Relaxed structures: P63/mmc Ho(10-11) on P213 RuGe(100)

3 cells of Ho(10-11) on 3 of RuGe(100), with [2-1-1-3] along [011]; the film is strained by +4.3% and −1.6% in the plane and −1.0% along its normal. The learned potential PET-MAD placed the film on the substrate, for up to three pairs of terminations. DFT then relaxed up to 6 Å on each side of the interface, with the rest of the substrate held and the rest of the film rigid, and the same atoms of each slab alone.

The interface (Ge60Ho30Ru60), relaxed in r2SCAN+rVV10:
150
Lattice="4.8428 4.8428 0 -9.6857 4.8428 0 0 0 50.4" pbc="T T F"
Ge -3.99 3.149 7.2
Ge 0.853 3.149 7.2
Ge -3.99 7.992 7.2
Ru -8.11 5.581 7.299
Ru -3.267 5.581 7.299
Ru 1.576 5.581 7.299
Ge -0.852 0.745 7.925
Ge -5.695 5.588 7.925
Ge -0.852 5.588 7.925
Ru -1.673 3.103 8.183
Ru -6.516 7.946 8.183
Ru -1.673 7.946 8.183
Ru -4.215 4.194 9.504
Ru 0.627 4.193 9.504
Ru -4.216 9.036 9.504
Ge -3.189 1.68 9.589
Ge 1.654 1.68 9.589
Ge -3.189 6.523 9.589
Ge -6.474 4.062 10.452
Ge -1.631 4.062 10.452
Ge 3.212 4.062 10.452
Ru -0.614 1.803 10.612
Ru -5.456 6.646 10.612
Ru -0.613 6.646 10.612
Ru -7.878 5.476 11.842
Ru -3.036 5.476 11.842
Ru 1.807 5.476 11.842
Ge -4.051 3.213 12.027
Ge 0.792 3.213 12.027
Ge -4.051 8.056 12.027
Ge -0.792 0.792 12.864
Ge -5.635 5.635 12.864
Ge -0.792 5.635 12.864
Ru -1.8 3.042 13.035
Ru 3.042 3.042 13.035
Ru -1.801 7.885 13.035
Ru -4.222 4.222 14.277
Ru 0.621 4.222 14.277
Ru -4.222 9.065 14.277
Ge -3.213 1.629 14.448
Ge 1.629 1.629 14.448
Ge -3.213 6.472 14.448
Ge -6.472 4.051 15.285
Ge -1.629 4.051 15.285
Ge 3.213 4.051 15.285
Ru -0.621 1.8 15.456
Ru -5.464 6.643 15.456
Ru -0.621 6.643 15.456
Ru -7.885 5.464 16.698
Ru -3.042 5.464 16.698
Ru 1.8 5.464 16.698
Ge -4.051 3.213 16.869
Ge 0.792 3.213 16.869
Ge -4.051 8.056 16.869
Ge -0.792 0.792 17.707
Ge -5.635 5.635 17.707
Ge -0.792 5.635 17.707
Ru -1.8 3.042 17.878
Ru 3.042 3.042 17.878
Ru -1.801 7.885 17.878
Ru -4.222 4.222 19.12
Ru 0.621 4.222 19.12
Ru -4.222 9.065 19.12
Ge -3.213 1.629 19.291
Ge 1.629 1.629 19.291
Ge -3.213 6.472 19.291
Ge -6.472 4.051 20.128
Ge -1.629 4.051 20.128
Ge 3.213 4.051 20.128
Ru -0.621 1.8 20.299
Ru -5.464 6.643 20.299
Ru -0.621 6.643 20.299
Ru -7.885 5.464 21.541
Ru -3.042 5.464 21.541
Ru 1.8 5.464 21.541
Ge -4.051 3.213 21.712
Ge 0.792 3.213 21.712
Ge -4.051 8.056 21.712
Ge -0.792 0.792 22.55
Ge -5.635 5.635 22.55
Ge -0.792 5.635 22.55
Ru -1.8 3.042 22.721
Ru 3.042 3.042 22.721
Ru -1.801 7.885 22.721
Ru -4.222 4.222 23.962
Ru 0.621 4.222 23.962
Ru -4.222 9.065 23.962
Ge -3.213 1.629 24.134
Ge 1.629 1.629 24.134
Ge -3.213 6.472 24.134
Ge -6.474 4.062 24.974
Ge -1.639 4.058 24.973
Ge 3.212 4.06 24.972
Ru -0.633 1.809 25.139
Ru -5.462 6.646 25.136
Ru -0.613 6.652 25.134
Ru -7.896 5.48 26.377
Ru -3.039 5.48 26.382
Ru 1.805 5.466 26.379
Ge 0.791 3.204 26.524
Ge -4.03 3.188 26.574
Ge -4.066 8.066 26.555
Ge -0.773 0.778 27.403
Ge -5.631 5.603 27.386
Ge -0.777 5.61 27.373
Ru -6.646 7.875 27.521
Ru -1.787 7.925 27.507
Ru -1.79 3.048 27.596
Ru -4.164 4.239 28.804
Ru 0.664 4.215 28.766
Ru -4.161 9.047 28.829
Ge -3.237 6.522 28.923
Ge 1.646 1.666 29.023
Ge -3.091 1.704 29.191
Ge 3.083 4.177 29.699
Ge -6.587 4.172 29.82
Ru -0.61 6.68 29.761
Ge -1.662 4.138 29.931
Ru -0.628 1.779 29.985
Ru -5.549 6.635 29.97
Ho 0.851 4.874 31.55
Ho -4.4 3.717 31.686
Ho -2.371 6.507 31.66
Ho -7.514 6.083 31.861
Ho -4.999 8.552 31.872
Ho -1.213 2.248 32.443
Ho -4.967 6.266 34.418
Ho 1.527 3.23 34.576
Ho -1.774 4.775 34.567
Ho 1.189 6.639 34.842
Ho -2.033 8.258 34.784
Ho -0.276 0.138 35.015
Ho -0.931 2.634 37.134
Ho -4.159 4.248 37.134
Ho -7.388 5.862 37.134
Ho 2.152 4.437 37.583
Ho -1.077 6.052 37.583
Ho -4.306 7.666 37.583
Ho -0.08 0.467 39.923
Ho -3.309 2.081 39.923
Ho -6.537 3.695 39.923
Ho -0.225 3.905 40.395
Ho -3.454 5.519 40.395
Ho -6.682 7.134 40.395
Ho 2.436 4.79 42.576
Ho -0.792 6.405 42.576
Ho -4.021 8.019 42.576
Ho 0.609 1.797 42.992
Ho -2.62 3.411 42.992
Ho -5.848 5.025 42.992

The strained slab of P63/mmc Ho(10-11) alone (Ho30), relaxed in r2SCAN+rVV10:
30
Lattice="4.8428 4.8428 0 -9.6857 4.8428 0 0 0 25.6" pbc="T T F"
Ho 0.658 5.414 7.364
Ho -2.571 7.026 7.363
Ho -5.799 8.642 7.364
Ho -1.201 2.36 7.735
Ho -4.43 3.974 7.738
Ho -7.658 5.587 7.735
Ho 1.446 3.236 9.878
Ho -1.782 4.851 9.88
Ho -5.011 6.465 9.88
Ho -0.287 0.235 10.341
Ho -3.514 1.849 10.341
Ho -6.744 3.463 10.34
Ho -0.92 2.72 12.58
Ho -4.148 4.334 12.58
Ho -7.377 5.948 12.58
Ho 2.163 4.523 13.029
Ho -1.066 6.138 13.029
Ho -4.294 7.752 13.029
Ho -0.069 0.552 15.369
Ho -3.298 2.167 15.369
Ho -6.526 3.781 15.369
Ho -0.214 3.991 15.841
Ho -3.442 5.605 15.841
Ho -6.671 7.22 15.841
Ho 2.447 4.876 18.023
Ho -0.781 6.491 18.023
Ho -4.01 8.105 18.023
Ho 0.62 1.882 18.439
Ho -2.608 3.497 18.439
Ho -5.837 5.111 18.439
